Relaxed surfaces of AlSi2Ti3Ru6 (Fddd)

Miller indices refer to the conventional cell with roughly a = 12.0 Å, b = 8.5 Å, c = 25.4 Å. A slab's termination, or an adsorbate's site, needn't be the most stable one. Unless it was free, the lattice is the bulk crystal's, which may come from another functional.

A (001) slab (4 Al, 24 Ru, 8 Si and 12 Ti atoms), relaxed in r2SCAN with the first 16 atoms held:
48
Lattice="7.3394 0 0 -2.4482 6.9191 0 0 0 25.311" pbc="T T F"
Al 3.67 0 11.59
Ru 6.129 0.888 11.606
Ti 1.224 1.727 11.586
Ru 3.671 2.624 11.595
Si -1.224 3.46 11.587
Ru 1.22 4.295 11.595
Ti 3.667 5.192 11.586
Ru -1.238 6.031 11.606
Si 0 0 13.705
Ru 2.42 0.884 13.707
Ti 4.891 1.728 13.707
Ru -0.007 2.599 13.707
Si 2.446 3.46 13.71
Ru 4.898 4.32 13.707
Ti 0 5.191 13.707
Ru 2.471 6.036 13.707
Si 3.67 0 7.414
Ru 6.031 0.927 7.403
Ti 1.222 1.727 7.354
Ru 3.713 2.568 7.437
Si -1.224 3.46 7.41
Ru 1.178 4.351 7.437
Ti 3.669 5.192 7.354
Ru -1.14 5.992 7.403
Al 0 0 9.446
Ru 2.438 0.898 9.44
Si 2.446 3.46 9.45
Ru 2.453 6.021 9.44
Ti 4.898 1.727 9.486
Ru 0.017 2.609 9.454
Ru 4.874 4.31 9.454
Ti -0.007 5.192 9.486
Al 3.67 0 15.841
Ru 6.127 0.885 15.815
Ti 1.231 1.733 15.826
Ru 3.696 2.605 15.833
Si -1.224 3.46 15.845
Ru 1.195 4.314 15.833
Ti 3.66 5.186 15.826
Ru -1.236 6.034 15.815
Si 0 0 17.878
Ru 2.344 0.867 17.894
Ti 4.901 1.722 17.91
Ru 0 2.533 17.862
Ru 4.891 4.386 17.862
Ti -0.01 5.197 17.91
Ru 2.547 6.052 17.894
Al 2.446 3.46 18.005

A (001) slab (4 Al, 24 Ru, 8 Si and 12 Ti atoms), relaxed in r2SCAN:
48
Lattice="7.3394 0 0 -2.4482 6.9191 0 0 0 25.2977" pbc="T T F"
Al 0 0 7.298
Ru 2.437 0.937 7.449
Ti 4.888 1.735 7.386
Ru 0.069 2.61 7.444
Si 2.446 3.46 7.425
Ru 4.822 4.309 7.444
Ti 0.003 5.184 7.386
Ru 2.454 5.982 7.449
Ru 6.082 0.892 9.449
Ru -1.19 6.027 9.449
Si 3.67 0 9.457
Ti 1.22 1.727 9.48
Ru 3.68 2.591 9.479
Si -1.224 3.46 9.455
Ru 1.211 4.328 9.479
Ti 3.671 5.192 9.48
Al 0 0 11.599
Ru 2.459 0.887 11.567
Ti 4.897 1.724 11.595
Ru 0.001 2.623 11.584
Si 2.446 3.46 11.616
Ru 4.89 4.296 11.584
Ti -0.006 5.195 11.595
Ru 2.432 6.032 11.567
Al 3.67 0 13.698
Ru 6.129 0.887 13.73
Ti 1.227 1.724 13.702
Ru 3.671 2.623 13.714
Si -1.224 3.46 13.682
Ru 1.221 4.296 13.714
Ti 3.664 5.195 13.702
Ru -1.238 6.032 13.73
Si 0 0 15.841
Ru 2.412 0.892 15.849
Ti 4.89 1.727 15.818
Ru 0.01 2.591 15.818
Si 2.446 3.46 15.843
Ru 4.881 4.328 15.818
Ti 0.002 5.192 15.818
Ru 2.479 6.027 15.849
Ru 6.106 0.937 17.849
Ru -1.215 5.982 17.849
Ti 1.218 1.735 17.912
Ru 3.739 2.61 17.853
Si -1.224 3.46 17.872
Ru 1.152 4.309 17.853
Ti 3.673 5.184 17.912
Al 3.67 0 18

A (010) slab (12 Al, 72 Ru, 24 Si and 36 Ti atoms), relaxed in r2SCAN:
144
Lattice="11.9863 0 0 -5.9931 12.7095 0 0 0 25.3449" pbc="T T F"
Al 0.006 2.123 7.311
Al 5.987 10.586 7.311
Ru 10.489 0.002 7.45
Ti 3.029 2.118 7.4
Si 5.986 2.13 7.441
Ti 8.956 2.136 7.4
Ru -1.421 4.287 7.415
Ru 7.38 4.251 7.431
Ti -2.997 6.355 7.406
Ti 2.997 6.355 7.404
Ru 7.414 8.422 7.415
Ru -1.387 8.459 7.431
Ti -2.963 10.573 7.4
Si 0.007 10.58 7.441
Ti 2.964 10.591 7.4
Ru -4.496 12.707 7.45
Ru 4.577 -0.001 7.47
Ru 7.409 0.001 7.47
Ru 4.559 4.247 7.486
Ru 1.469 4.277 7.472
Si 0.018 6.352 7.451
Si 5.975 6.357 7.451
Ru 4.525 8.432 7.472
Ru 1.434 8.463 7.486
Ti 0 0 9.458
Ti 5.993 0 9.519
Si 8.986 0.003 9.471
Ru 1.528 2.117 9.488
Ru 4.464 2.118 9.471
Ru 7.507 2.109 9.472
Ru 10.477 2.109 9.49
Ti -0.008 4.228 9.491
Si 2.997 4.237 9.488
Ti 6.002 4.245 9.524
Al 8.99 4.242 9.478
Ru -1.487 6.353 9.506
Ru 1.526 6.353 9.5
Ru 4.468 6.357 9.5
Ru 7.48 6.356 9.506
Al -2.996 8.468 9.478
Ti -0.009 8.465 9.524
Si 2.996 8.473 9.488
Ti 6.001 8.482 9.491
Ru -4.484 10.601 9.49
Ru -1.514 10.601 9.472
Ru 1.529 10.591 9.471
Ru 4.466 10.592 9.488
Si -2.993 12.706 9.471
Ru 7.53 0.001 11.607
Ru 10.498 0.002 11.591
Si -0.001 2.121 11.616
Ti 2.99 2.123 11.609
Al 5.994 2.119 11.632
Ti 8.997 2.124 11.61
Ru -1.483 4.243 11.639
Ru 1.479 4.241 11.585
Ru 4.492 4.255 11.591
Ru 7.499 4.257 11.648
Ti -2.997 6.355 11.632
Si -0.001 6.356 11.644
Ti 2.997 6.355 11.629
Si 5.994 6.354 11.644
Ru -1.506 8.453 11.648
Ru 1.501 8.455 11.591
Ru 4.515 8.469 11.585
Ru 7.476 8.467 11.639
Ti -3.004 10.585 11.61
Al -0.001 10.591 11.632
Ti 3.003 10.587 11.609
Si 5.994 10.588 11.616
Ru -4.505 12.707 11.591
Ru -1.537 12.708 11.607
Ti 0 0 13.713
Si 2.996 0.001 13.701
Ti 5.993 0 13.716
Si 8.99 -0.001 13.701
Ru 1.491 2.098 13.697
Ru 10.472 2.112 13.706
Ti -0.007 4.23 13.735
Al 2.995 4.236 13.713
Ti 6 4.232 13.736
Si 8.99 4.233 13.729
Ru 1.459 6.353 13.738
Ru 4.534 6.356 13.738
Si -2.997 8.476 13.729
Ti -0.007 8.478 13.736
Al 2.998 8.474 13.713
Ti 6 8.479 13.735
Ru -4.479 10.598 13.706
Ru 4.503 10.611 13.697
Ru 4.498 2.1 13.753
Ru 7.511 2.114 13.76
Ru -1.509 6.352 13.754
Ru 7.502 6.357 13.754
Ru -1.518 10.596 13.76
Ru 1.495 10.61 13.753
Ru 7.464 0.002 15.845
Ru 10.476 0.002 15.839
Ti 2.988 2.11 15.821
Ti 2.997 6.355 15.826
Ti 3.005 10.599 15.821
Ru -4.483 12.708 15.839
Ru -1.471 12.708 15.845
Al 0 2.113 15.867
Si 5.992 2.118 15.857
Ti 8.998 2.127 15.854
Ru -1.487 4.246 15.855
Ru 1.483 4.246 15.873
Ru 4.526 4.236 15.874
Ru 7.462 4.238 15.857
Ti -2.997 6.355 15.887
Si 0.003 6.352 15.874
Si 5.99 6.358 15.874
Ru -1.469 8.472 15.857
Ru 1.467 8.473 15.874
Ru 4.51 8.464 15.873
Ru 7.481 8.463 15.855
Ti -3.005 10.583 15.854
Si 0.001 10.592 15.857
Al 5.993 10.597 15.867
Ti 0 0 17.939
Ti 5.993 0 17.941
Si 8.972 0.003 17.894
Ru 1.609 2.104 17.913
Ru 4.431 2.108 17.859
Ru 7.521 2.078 17.873
Ru 10.411 2.067 17.93
Ti 0.033 4.218 17.945
Si 3.003 4.225 17.904
Ti 5.96 4.236 17.945
Ru -1.5 6.353 17.895
Ru 1.581 6.354 17.875
Ru 4.413 6.355 17.875
Ru 7.493 6.357 17.895
Ti 0.033 8.473 17.945
Si 2.99 8.485 17.904
Ti 5.96 8.491 17.945
Ru -4.418 10.642 17.93
Ru -1.528 10.632 17.873
Ru 1.562 10.601 17.859
Ru 4.384 10.605 17.913
Si -2.978 12.707 17.894
Al 8.983 4.231 18.034
Al -2.99 8.478 18.034

A (111) slab (8 Al, 48 Ru, 16 Si and 24 Ti atoms), relaxed in r2SCAN:
96
Lattice="7.3394 0 0 -2.4456 13.1719 0 0 0 28.0434" pbc="T T F"
Ru 6.084 1.104 7.558
Ti 3.752 5.482 7.834
Si 2.524 12.108 7.819
Ru 1.379 9.907 7.954
Ru 2.53 3.055 8.06
Si 1.146 0.901 8.304
Ti -0.085 7.495 8.279
Ru 6.04 5.176 8.539
Ru 4.876 11.86 8.503
Ti 3.665 9.532 8.742
Si 4.883 2.893 8.774
Ru 3.647 0.681 9
Ru 2.464 7.23 9.012
Al 1.242 4.956 9.246
Ti 0.027 11.611 9.221
Ru -0.032 2.759 9.517
Ru -1.201 9.288 9.511
Si 4.904 7.076 9.831
Ti 6.12 0.464 9.877
Ru 3.691 4.796 10.148
Ru 2.455 11.37 10.165
Ti 2.42 2.516 10.411
Al 1.231 9.109 10.391
Ru -0.025 6.812 10.64
Ru 1.25 0.233 10.699
Ti 6.121 4.531 10.989
Al 4.91 11.142 10.964
Ru 4.845 2.279 11.238
Ru 3.697 8.838 11.211
Si 3.662 0.008 11.513
Ti 2.441 6.589 11.524
Ru 1.242 4.352 11.816
Ru 0.022 10.924 11.795
Al -0.003 2.053 12.064
Ti -1.211 8.643 12.061
Ru 4.897 6.375 12.334
Ru 3.64 12.942 12.39
Ti 2.452 10.67 12.644
Si 3.668 4.077 12.675
Ru 2.473 1.809 12.922
Ru 1.228 8.392 12.917
Si -0.001 6.129 13.21
Ti -1.221 12.716 13.195
Ru 6.096 3.882 13.449
Ru 4.897 10.435 13.492
Ti 4.896 1.589 13.758
Si 3.676 8.179 13.754
Ru 2.457 5.916 14.012
Ru 1.213 12.479 14.031
Ti 1.22 3.634 14.286
Si -0.007 10.216 14.289
Ru 0.019 1.341 14.594
Ru -1.227 7.96 14.551
Ti 4.891 5.678 14.849
Si 3.671 12.266 14.834
Ru 3.642 3.414 15.121
Ru 2.442 10.003 15.127
Si 2.447 1.146 15.368
Ti 1.218 7.725 15.4
Ru 0.03 5.453 15.653
Ru -1.227 12.02 15.71
Al 6.119 3.17 15.98
Ti 4.881 9.752 15.982
Ru 4.873 0.871 16.227
Ru 3.648 7.471 16.248
Si 2.453 5.215 16.531
Ti 1.228 11.806 16.519
Ru 1.27 2.944 16.805
Ru -0.028 9.557 16.832
Ti -0.006 0.692 17.055
Al -1.241 7.253 17.079
Ru 4.865 4.99 17.344
Ru 3.694 11.583 17.403
Ti 3.695 2.707 17.632
Al 2.439 9.286 17.653
Ru 2.424 0.427 17.895
Ru 1.214 7.025 17.879
Ti -0.004 4.759 18.166
Si -1.234 11.319 18.212
Ru 6.147 2.464 18.527
Ru 4.87 9.107 18.533
Al 4.873 0.267 18.797
Ti 3.643 6.784 18.822
Ru 2.468 4.542 19.044
Ru 1.206 11.165 19.031
Si 1.232 2.33 19.269
Ti 0.005 8.863 19.302
Ru 0.075 0.047 19.504
Ru -1.206 6.535 19.541
Si 4.969 4.322 19.739
Ti 3.754 10.9 19.765
Ru 3.586 2.168 19.983
Ru 2.291 8.488 20.089
Si 1.146 6.287 20.224
Ti -0.083 12.913 20.21
Ru 0.032 4.119 20.486

A (113) slab (8 Al, 48 Ru, 16 Si and 24 Ti atoms), relaxed in r2SCAN:
96
Lattice="7.3394 0 0 0.0026 16.4087 0 0 0 25.4278" pbc="T T F"
Ru 1.146 4.047 7.505
Ru 0.128 6.648 7.593
Ru 6.016 9.003 7.614
Al 7.327 11.362 7.991
Ti 3.631 3.373 8.078
Ti 1.304 8.727 8.088
Ti 6.216 14.238 8.114
Si 5.008 0.645 8.234
Si 2.456 6.05 8.15
Ru 6.121 2.723 8.702
Ru 4.83 5.5 8.722
Ru 3.742 8.133 8.721
Ru 1.195 13.559 8.745
Ru 7.267 16.403 8.704
Ru 2.418 10.992 8.804
Al 1.236 2.168 9.31
Ti 4.876 10.455 9.294
Ti 2.42 15.789 9.288
Ti 7.328 4.927 9.391
Si 3.622 13.108 9.433
Si 6.166 7.619 9.498
Ru 3.689 1.643 9.992
Ru 2.481 4.365 10.031
Ru 6.06 12.575 9.991
Ru 4.853 15.289 9.976
Ru 1.261 7.157 10.069
Ru 0.003 9.823 10.06
Ti 6.144 1.104 10.693
Si 4.922 3.832 10.668
Ti 3.675 6.564 10.721
Si 2.476 9.32 10.694
Ti 1.212 12.018 10.716
Al 0.016 14.763 10.707
Ru 1.282 0.526 11.34
Ru 4.887 8.816 11.339
Ru 7.339 3.26 11.395
Ru 6.117 6.018 11.373
Ru 3.684 11.496 11.4
Ru 2.485 14.235 11.367
Si 3.686 0.005 12.041
Ti 2.452 2.724 12.032
Al 1.242 5.467 12.073
Ti 0.008 8.227 12.06
Si 6.116 10.954 12.07
Ti 4.898 13.671 12.054
Ru 4.895 2.178 12.7
Ru 3.688 4.876 12.704
Ru 2.435 7.707 12.723
Ru 1.228 10.405 12.727
Ru 0.015 13.106 12.729
Ru 6.111 15.886 12.699
Si 0.007 1.629 13.357
Ti 6.115 4.356 13.368
Al 4.882 7.116 13.355
Ti 3.672 9.86 13.396
Si 2.437 12.578 13.387
Ti 1.228 15.321 13.374
Ru 2.439 1.087 14.028
Ru 6.123 9.323 14.033
Ru 1.236 3.767 14.089
Ru 0.007 6.565 14.055
Ru 4.841 12.057 14.088
Ru 3.641 14.757 14.061
Ti 4.911 0.565 14.712
Si 3.648 3.263 14.733
Ti 2.448 6.019 14.706
Ti 7.319 11.479 14.735
Al 6.11 14.229 14.721
Si 1.201 8.751 14.76
Ru 0.063 0.008 15.437
Ru 6.121 2.76 15.368
Ru 4.863 5.426 15.358
Ru 3.643 8.219 15.397
Ru 2.434 10.94 15.436
Ru 1.273 13.703 15.452
Si 7.297 4.964 15.929
Ti 6.134 7.656 16.036
Si 2.504 15.884 15.994
Ti 1.247 2.128 16.134
Al 4.888 10.415 16.118
Ti 3.706 13.203 16.14
Ru 3.705 1.592 16.624
Ru 2.381 4.45 16.707
Ru 1.293 7.083 16.706
Ru 0.002 9.86 16.725
Ru 6.198 12.589 16.724
Ru 4.931 15.433 16.683
Si 1.115 11.938 17.194
Ti 4.819 3.857 17.34
Si 3.668 6.533 17.277
Ti 7.25 14.754 17.314
Al 6.136 1.221 17.436
Ti 2.493 9.21 17.35
Ru 0.107 3.581 17.814
Ru 5.995 5.935 17.834
Ru 4.978 8.536 17.923
